Relaxed structures from a DFT study of P on Ge's site at the 90° Shockley partial in Ge (Fd-3m)

They can include metastable forms and reference structures, such as a clean host or a free molecule. Learned potentials proposed many of the starting structures, and made any amorphous part.

The defect in the dipole's cell (Ge575P), relaxed in r2SCAN:
576
Lattice="19.6782 -19.7375 0.0104 21.9969 19.7375 -0.0297 0 0 16.0607" pbc="T T T"
Ge 20.505 -16.855 0.018
Ge 22.786 -16.018 0.015
Ge 15.735 -13.564 0.017
Ge 22.694 -13.561 0.012
Ge 18.053 -12.735 0.018
Ge 24.973 -12.696 0.009
Ge 11.008 -10.295 0.016
Ge 18.02 -10.268 0.012
Ge 24.944 -10.254 0.007
Ge 20.343 -9.45 0.011
Ge 20.372 -6.987 0.01
Ge 27.264 -7.001 0.003
Ge 15.729 -6.156 0.004
Ge 22.697 -6.164 0.008
Ge 29.569 -6.201 0.031
Ge 8.612 -6.142 0.006
Ge 29.626 -3.761 0.022
Ge 15.833 -3.686 0.004
Ge 22.818 -3.703 -0.003
Ge 3.824 -2.876 0.016
Ge 18.206 -2.877 0.004
Ge 25.158 -2.878 -0.01
Ge 18.523 -0.425 0.008
Ge 1.126 0.416 0.032
Ge 20.857 0.42 -0.011
Ge 35.527 2.821 0.007
Ge 7.673 2.919 -0.007
Ge 21.154 2.872 -0.003
Ge 14.359 3.021 0.013
Ge 30.627 3.579 0.039
Ge 23.501 3.702 -0.003
Ge 37.829 3.708 0
Ge 16.662 3.764 0
Ge 30.653 6.085 0.012
Ge 16.723 6.2 0.003
Ge 23.612 6.164 -0.005
Ge 33 6.935 -0.008
Ge 19.029 7.005 -0.005
Ge 25.954 6.973 -0.002
Ge 25.984 9.443 -0.006
Ge 19.049 9.453 -0.001
Ge 14.459 10.25 0.021
Ge 21.352 10.281 -0.01
Ge 28.316 10.262 0.006
Ge 21.315 12.738 -0.012
Ge 28.29 12.74 -0.01
Ge 16.722 13.507 -0.017
Ge 23.619 13.564 -0.015
Ge 23.518 16.025 -0.016
Ge 18.879 16.835 -0.022
Ge 3.493 -0.413 0.08
Ge 7.949 0.451 0.068
Ge 14.439 12.681 0.064
Ge 31.924 -2.982 0.164
Ge 13.927 0.643 0.271
Ge 32.485 -0.642 0.69
Ge 11.605 0.65 1.299
Ge 34.794 -0.63 1.728
Ge 11.043 3.002 1.837
Ge 12.197 -6.08 1.944
Ge 12.234 -3.575 1.871
Ge 24.341 0.407 1.939
Ge 8.715 7.064 1.937
Ge 17.047 -16.854 2.025
Ge 19.34 -16.015 2.027
Ge 19.233 -13.557 2.022
Ge 26.123 -13.528 2
Ge 14.507 -12.791 2.023
Ge 21.536 -12.733 2.018
Ge 14.503 -10.295 2.012
Ge 21.5 -10.276 2.015
Ge 28.376 -10.253 1.985
Ge 16.841 -9.46 2.022
Ge 30.688 -9.497 2.003
Ge 9.839 -9.436 2.025
Ge 23.803 -9.442 2.016
Ge 30.686 -7.08 2.018
Ge 16.875 -6.98 2.023
Ge 23.829 -6.992 2.014
Ge 9.843 -6.926 2.009
Ge 19.22 -6.168 2.02
Ge 26.138 -6.173 2.01
Ge 5.028 -3.688 2.03
Ge 19.336 -3.701 2.018
Ge 26.236 -3.722 2.009
Ge 35.219 -3.019 2.011
Ge 21.688 -2.874 2.006
Ge 28.542 -2.912 2.037
Ge 7.35 -2.826 2.04
Ge 14.679 -2.812 1.99
Ge 28.811 -0.454 1.966
Ge 21.97 -0.419 1.988
Ge 17.495 0.426 2.038
Ge 39.366 0.419 1.989
Ge 4.264 2.886 2.015
Ge 17.722 2.882 2.012
Ge 24.662 2.859 1.989
Ge 34.176 3.535 2.005
Ge 27.057 3.637 1.986
Ge 20.043 3.706 2.008
Ge 6.509 3.768 1.98
Ge 13.271 3.903 1.991
Ge 27.134 6.121 1.992
Ge 34.164 6.056 1.995
Ge 20.149 6.163 2.003
Ge 13.297 6.309 2.005
Ge 29.494 6.92 2.036
Ge 15.609 7.033 2.011
Ge 22.468 6.994 2.002
Ge 29.509 9.426 2.01
Ge 15.612 9.46 2.024
Ge 22.501 9.456 2.001
Ge 17.904 10.28 2.005
Ge 24.823 10.278 2
Ge 17.866 12.724 2.005
Ge 24.795 12.746 1.997
Ge 20.152 13.556 1.997
Ge 27.114 13.581 1.998
Ge 20.041 16.006 1.986
Ge 22.321 16.847 1.987
Ge 22.014 19.309 2.001
Ge 32.972 -6.285 2.106
Ge 15.181 -0.381 2.083
Ge 4.668 0.435 2.086
Ge 31.718 2.763 2.115
Ge 32.958 -3.864 2.168
Ge 7.082 -0.354 2.193
Ge 31.1 0.358 2.42
Ge 11.745 -0.356 3.603
Ge 35.761 0.355 3.831
Ge 11.128 -2.762 3.907
Ge 38.173 -0.439 3.938
Ge 27.664 0.38 3.944
Ge 9.887 3.853 3.859
Ge 9.873 6.276 3.92
Ge 20.512 -16.851 4.033
Ge 22.791 -16.011 4.033
Ge 15.728 -13.582 4.024
Ge 22.689 -13.56 4.026
Ge 18.048 -12.749 4.027
Ge 24.976 -12.73 4.019
Ge 11.008 -10.302 4.027
Ge 18.02 -10.282 4.024
Ge 24.936 -10.287 4.018
Ge 20.341 -9.46 4.023
Ge 27.229 -9.47 4
Ge 13.336 -9.427 4.011
Ge 20.374 -6.999 4.021
Ge 27.232 -7.044 4.012
Ge 13.351 -6.922 3.984
Ge 29.54 -6.308 4.016
Ge 22.694 -6.167 4.02
Ge 8.68 -6.056 4.027
Ge 15.713 -6.128 4.028
Ge 29.573 -3.905 4.029
Ge 36.333 -3.774 4.044
Ge 22.803 -3.711 4.014
Ge 15.795 -3.646 4.033
Ge 8.668 -3.534 4.018
Ge 3.791 -2.886 4.027
Ge 18.194 -2.863 4.03
Ge 25.123 -2.884 4.011
Ge 3.473 -0.422 4.034
Ge 25.352 -0.429 3.985
Ge 1.146 0.425 4.011
Ge 20.878 0.415 4.033
Ge 28.171 2.809 4.033
Ge 35.491 2.826 3.983
Ge 14.294 2.916 3.977
Ge 21.17 2.87 4.01
Ge 7.622 3.016 4.013
Ge 16.608 3.713 4.014
Ge 23.518 3.696 4.001
Ge 37.813 3.686 3.994
Ge 16.701 6.166 4.016
Ge 23.625 6.163 4.002
Ge 33.001 6.926 4.013
Ge 19.01 6.985 4.009
Ge 25.972 6.971 4
Ge 12.159 7.071 4.013
Ge 19.037 9.436 4.008
Ge 12.153 9.488 4.022
Ge 26.005 9.454 4
Ge 14.466 10.241 4.041
Ge 21.34 10.271 4.008
Ge 28.341 10.293 4.01
Ge 21.305 12.728 4.005
Ge 28.337 12.79 3.999
Ge 16.72 13.522 4.024
Ge 23.607 13.554 4.002
Ge 23.493 16.011 3.997
Ge 18.898 16.848 3.998
Ge 18.505 -0.41 4.084
Ge 14.036 0.454 4.059
Ge 30.649 6.08 4.078
Ge 14.452 12.662 4.077
Ge 31.799 -3.004 4.183
Ge 30.612 3.576 4.151
Ge 8.05 0.627 4.297
Ge 31.242 -0.652 4.722
Ge 10.361 0.64 5.337
Ge 28.924 -0.647 5.753
Ge 39.349 0.411 5.944
Ge 10.923 2.982 5.867
Ge 17.019 -16.863 6.037
Ge 19.321 -16.028 6.04
Ge 19.223 -13.567 6.039
Ge 26.121 -13.513 6.04
Ge 14.554 -12.74 6.032
Ge 21.527 -12.743 6.036
Ge 14.527 -10.262 6.016
Ge 21.489 -10.286 6.033
Ge 28.383 -10.262 6.001
Ge 23.793 -9.46 6.024
Ge 30.682 -9.464 6.037
Ge 9.838 -9.443 6.036
Ge 16.86 -9.445 6.029
Ge 16.889 -6.976 6.024
Ge 23.812 -7.013 6.027
Ge 30.682 -7.045 6.041
Ge 9.843 -6.936 6.03
Ge 19.232 -6.166 6.027
Ge 26.117 -6.208 6.018
Ge 12.191 -6.088 6.008
Ge 26.181 -3.773 6.022
Ge 5.012 -3.709 6.022
Ge 19.349 -3.705 6.028
Ge 12.221 -3.585 5.979
Ge 28.48 -3.02 6.017
Ge 21.7 -2.874 6.029
Ge 35.169 -2.919 6.029
Ge 7.314 -2.822 6.015
Ge 34.896 -0.453 5.955
Ge 21.989 -0.422 6.035
Ge 24.323 0.422 6.015
Ge 4.27 2.898 6.029
Ge 17.707 2.874 6.023
Ge 24.64 2.873 6.02
Ge 13.232 3.748 5.997
Ge 20.039 3.698 6.014
Ge 27.015 3.674 6.024
Ge 34.319 3.666 6.029
Ge 6.52 3.791 6.042
Ge 27.117 6.147 6.022
Ge 34.232 6.143 6.017
Ge 13.266 6.195 6.008
Ge 20.145 6.159 6.015
Ge 8.731 7.044 5.956
Ge 15.575 6.988 6.026
Ge 22.47 6.983 6.011
Ge 15.595 9.427 6.043
Ge 22.5 9.446 6.011
Ge 29.499 9.45 6.026
Ge 17.895 10.247 6.019
Ge 24.822 10.264 6.009
Ge 17.87 12.689 6.015
Ge 24.79 12.732 6.005
Ge 20.148 13.556 6.012
Ge 27.107 13.562 6.006
Ge 20.047 16.014 6.013
Ge 22.33 16.851 6.009
Ge 22.036 19.319 5.982
Ge 32.979 -6.269 6.088
Ge 32.955 -3.849 6.138
Ge 14.634 -2.812 6.065
Ge 6.802 -0.384 6.126
Ge 4.499 0.432 6.066
Ge 17.323 0.43 6.092
Ge 31.996 2.802 6.139
Ge 29.469 6.961 6.052
Ge 14.896 -0.344 6.197
Ge 32.62 0.392 6.433
Ge 10.226 -0.388 7.614
Ge 10.85 -2.8 7.912
Ge 27.953 0.323 7.861
Ge 36.042 0.384 7.927
Ge 9.89 3.842 7.908
Ge 20.505 -16.855 8.048
Ge 22.786 -16.018 8.045
Ge 15.736 -13.563 8.047
Ge 22.693 -13.56 8.042
Ge 18.053 -12.735 8.048
Ge 24.973 -12.696 8.039
Ge 11.009 -10.295 8.046
Ge 18.021 -10.268 8.043
Ge 24.943 -10.254 8.035
Ge 13.345 -9.452 8.026
Ge 20.343 -9.449 8.041
Ge 27.245 -9.439 8.008
Ge 13.376 -6.963 8
Ge 20.372 -6.987 8.041
Ge 27.264 -7 8.023
Ge 15.73 -6.156 8.033
Ge 22.697 -6.164 8.036
Ge 29.57 -6.2 8.04
Ge 8.612 -6.142 8.036
Ge 36.305 -3.796 8.021
Ge 8.526 -3.665 8.024
Ge 15.833 -3.686 8.032
Ge 22.817 -3.703 8.045
Ge 3.825 -2.876 8.047
Ge 18.206 -2.877 8.032
Ge 25.155 -2.875 8.034
Ge 18.523 -0.425 8.037
Ge 25.524 -0.432 7.963
Ge 38.343 -0.435 7.988
Ge 20.856 0.42 8.017
Ge 28.219 2.8 7.995
Ge 35.528 2.822 8.038
Ge 7.673 2.919 8.024
Ge 21.154 2.872 8.026
Ge 14.359 3.021 8.043
Ge 23.501 3.703 8.026
Ge 37.83 3.709 8.031
Ge 16.662 3.764 8.029
Ge 30.653 6.087 8.044
Ge 16.723 6.2 8.033
Ge 23.612 6.164 8.024
Ge 9.865 6.264 7.965
Ge 33.001 6.937 8.022
Ge 12.16 7.047 8.013
Ge 19.029 7.005 8.025
Ge 25.954 6.973 8.027
Ge 25.985 9.443 8.023
Ge 12.154 9.472 8.024
Ge 19.049 9.453 8.028
Ge 21.352 10.281 8.019
Ge 28.316 10.262 8.035
Ge 21.315 12.738 8.018
Ge 28.29 12.74 8.02
Ge 16.722 13.508 8.015
Ge 23.619 13.564 8.015
Ge 23.519 16.025 8.015
Ge 18.881 16.835 8.021
Ge 29.625 -3.761 8.065
Ge 3.493 -0.413 8.11
Ge 1.127 0.416 8.062
Ge 7.949 0.451 8.098
Ge 30.627 3.583 8.073
Ge 14.459 10.25 8.053
Ge 14.439 12.68 8.08
Ge 31.924 -2.978 8.175
Ge 13.926 0.643 8.301
Ge 32.489 -0.638 8.709
Ge 11.605 0.649 9.329
Ge 34.793 -0.624 9.756
Ge 12.233 -3.576 9.9
Ge 11.043 3.001 9.867
Ge 26.124 -13.525 10.031
Ge 21.536 -12.733 10.048
Ge 14.502 -10.294 10.042
Ge 21.5 -10.277 10.045
Ge 28.375 -10.249 10.012
Ge 30.68 -9.48 10.047
Ge 23.803 -9.444 10.045
Ge 30.685 -7.051 10.036
Ge 23.821 -6.995 10.044
Ge 9.844 -6.926 10.039
Ge 19.218 -6.168 10.049
Ge 26.132 -6.183 10.03
Ge 12.196 -6.08 9.973
Ge 21.674 -2.872 10.04
Ge 14.677 -2.813 10.018
Ge 28.824 -0.45 10.018
Ge 21.966 -0.418 10.019
Ge 24.336 0.41 9.966
Ge 39.368 0.421 10.02
Ge 4.265 2.888 10.045
Ge 17.721 2.882 10.041
Ge 24.659 2.862 10.021
Ge 34.181 3.538 10.036
Ge 27.053 3.646 10.017
Ge 20.043 3.706 10.037
Ge 6.51 3.77 10.01
Ge 13.272 3.899 10.024
Ge 27.132 6.128 10.023
Ge 34.164 6.059 10.025
Ge 20.149 6.163 10.033
Ge 13.3 6.304 10.039
Ge 15.61 7.032 10.042
Ge 22.468 6.995 10.031
Ge 8.716 7.066 9.968
Ge 29.509 9.428 10.04
Ge 22.501 9.457 10.03
Ge 17.906 10.279 10.036
Ge 24.823 10.279 10.028
Ge 17.868 12.721 10.034
Ge 24.795 12.746 10.026
Ge 20.153 13.556 10.028
Ge 27.115 13.581 10.028
Ge 20.047 16.006 10.021
Ge 22.326 16.848 10.021
Ge 22.016 19.311 10.033
Ge 17.048 -16.853 10.056
Ge 19.342 -16.014 10.057
Ge 19.234 -13.557 10.052
Ge 14.507 -12.79 10.054
Ge 16.84 -9.46 10.053
Ge 9.839 -9.435 10.055
Ge 16.873 -6.98 10.053
Ge 32.981 -6.293 10.13
Ge 5.03 -3.687 10.06
Ge 19.326 -3.701 10.05
Ge 26.23 -3.737 10.059
Ge 35.2 -3.014 10.056
Ge 28.552 -2.927 10.1
Ge 7.352 -2.826 10.07
Ge 15.18 -0.383 10.111
Ge 4.669 0.436 10.116
Ge 17.494 0.426 10.067
Ge 31.723 2.77 10.147
Ge 29.493 6.923 10.067
Ge 15.615 9.459 10.054
Ge 32.931 -3.876 10.182
Ge 7.083 -0.354 10.223
Ge 31.115 0.361 10.446
Ge 11.745 -0.357 11.633
Ge 11.129 -2.763 11.937
Ge 35.761 0.358 11.859
Ge 9.888 3.853 11.889
Ge 24.983 -12.719 12.049
Ge 24.946 -10.272 12.048
Ge 27.247 -9.455 12.03
Ge 13.335 -9.427 12.042
Ge 27.226 -7.017 12.043
Ge 13.35 -6.923 12.015
Ge 22.689 -6.168 12.05
Ge 22.789 -3.712 12.044
Ge 8.668 -3.534 12.049
Ge 25.107 -2.881 12.041
Ge 25.342 -0.426 12.014
Ge 38.174 -0.437 11.968
Ge 1.149 0.428 12.042
Ge 27.65 0.392 11.97
Ge 35.493 2.828 12.014
Ge 14.296 2.911 12.007
Ge 21.167 2.872 12.041
Ge 7.622 3.016 12.044
Ge 16.608 3.712 12.044
Ge 23.515 3.699 12.03
Ge 37.815 3.687 12.025
Ge 16.702 6.165 12.047
Ge 23.624 6.166 12.032
Ge 9.873 6.276 11.951
Ge 33.001 6.926 12.044
Ge 19.011 6.984 12.039
Ge 25.969 6.978 12.03
Ge 12.159 7.071 12.043
Ge 19.039 9.435 12.038
Ge 26.003 9.458 12.03
Ge 21.342 10.27 12.039
Ge 28.341 10.294 12.041
Ge 21.307 12.727 12.036
Ge 28.337 12.791 12.03
Ge 23.609 13.554 12.032
Ge 23.499 16.011 12.027
Ge 18.896 16.849 12.028
Ge 20.516 -16.847 12.064
Ge 22.795 -16.005 12.063
Ge 15.728 -13.582 12.055
Ge 22.694 -13.553 12.056
Ge 18.048 -12.749 12.058
Ge 11.007 -10.302 12.057
Ge 18.019 -10.282 12.054
Ge 20.341 -9.461 12.053
Ge 20.37 -7 12.051
Ge 29.545 -6.265 12.053
Ge 8.681 -6.056 12.058
Ge 15.712 -6.128 12.058
P 29.565 -3.893 12.064
Ge 36.331 -3.777 12.074
Ge 15.789 -3.647 12.064
Ge 3.796 -2.885 12.058
Ge 18.184 -2.862 12.061
Ge 3.475 -0.421 12.065
Ge 18.502 -0.41 12.114
Ge 14.037 0.45 12.089
Ge 20.873 0.418 12.063
Ge 28.167 2.819 12.062
Ge 30.648 6.083 12.108
Ge 12.155 9.491 12.052
Ge 14.469 10.239 12.071
Ge 14.455 12.659 12.106
Ge 16.722 13.52 12.053
Ge 31.757 -3.018 12.212
Ge 30.61 3.577 12.181
Ge 8.05 0.627 12.327
Ge 31.224 -0.647 12.749
Ge 10.361 0.639 13.367
Ge 28.917 -0.636 13.766
Ge 10.923 2.981 13.897
Ge 14.525 -10.264 14.047
Ge 28.383 -10.26 14.035
Ge 12.191 -6.088 14.039
Ge 26.182 -3.788 14.03
Ge 12.22 -3.586 14.011
Ge 28.495 -3.027 14.014
Ge 35.151 -2.919 14.044
Ge 7.315 -2.822 14.046
Ge 34.896 -0.452 13.982
Ge 24.316 0.425 14.045
Ge 39.349 0.412 13.974
Ge 24.637 2.877 14.048
Ge 13.233 3.744 14.025
Ge 20.038 3.698 14.046
Ge 27.009 3.685 14.049
Ge 34.229 6.139 14.048
Ge 13.268 6.19 14.034
Ge 20.146 6.16 14.046
Ge 27.115 6.155 14.049
Ge 8.732 7.045 13.986
Ge 22.47 6.984 14.042
Ge 22.501 9.446 14.042
Ge 17.898 10.245 14.048
Ge 24.823 10.265 14.04
Ge 17.871 12.687 14.046
Ge 24.79 12.733 14.036
Ge 20.149 13.556 14.041
Ge 27.107 13.563 14.036
Ge 20.052 16.014 14.039
Ge 22.334 16.853 14.036
Ge 22.037 19.32 14.012
Ge 17.02 -16.862 14.067
Ge 19.323 -16.027 14.07
Ge 19.223 -13.567 14.069
Ge 26.122 -13.51 14.07
Ge 14.552 -12.743 14.063
Ge 21.528 -12.743 14.066
Ge 21.49 -10.287 14.063
Ge 23.794 -9.461 14.056
Ge 30.676 -9.451 14.056
Ge 9.838 -9.442 14.067
Ge 16.858 -9.447 14.06
Ge 16.887 -6.977 14.055
Ge 23.804 -7.015 14.058
Ge 30.686 -7.021 14.09
Ge 9.843 -6.936 14.061
Ge 32.99 -6.277 14.123
Ge 19.229 -6.167 14.058
Ge 26.112 -6.218 14.058
Ge 5.013 -3.709 14.053
Ge 19.34 -3.706 14.056
Ge 21.687 -2.873 14.056
Ge 14.632 -2.813 14.097
Ge 21.984 -0.421 14.063
Ge 4.5 0.433 14.097
Ge 17.322 0.43 14.124
Ge 4.271 2.9 14.059
Ge 17.707 2.874 14.054
Ge 34.316 3.661 14.059
Ge 6.521 3.793 14.072
Ge 15.576 6.987 14.056
Ge 29.468 6.963 14.083
Ge 15.597 9.426 14.075
Ge 29.499 9.452 14.056
Ge 32.931 -3.859 14.179
Ge 6.803 -0.384 14.156
Ge 14.896 -0.345 14.229
Ge 31.992 2.791 14.164
Ge 32.619 0.375 14.468
Ge 10.227 -0.388 15.645
Ge 10.849 -2.8 15.944
Ge 27.942 0.332 15.89
Ge 9.89 3.841 15.938
Ge 27.246 -9.44 16.043
Ge 13.375 -6.964 16.031
Ge 36.304 -3.797 16.034
Ge 25.518 -0.433 15.987
Ge 38.34 -0.435 16.016
Ge 36.038 0.382 15.959
Ge 28.216 2.805 16.009
Ge 9.865 6.263 15.994
Ge 12.161 7.045 16.032
Ge 12.155 9.469 16.041
Ge 13.344 -9.452 16.057
Ge 8.525 -3.665 16.055
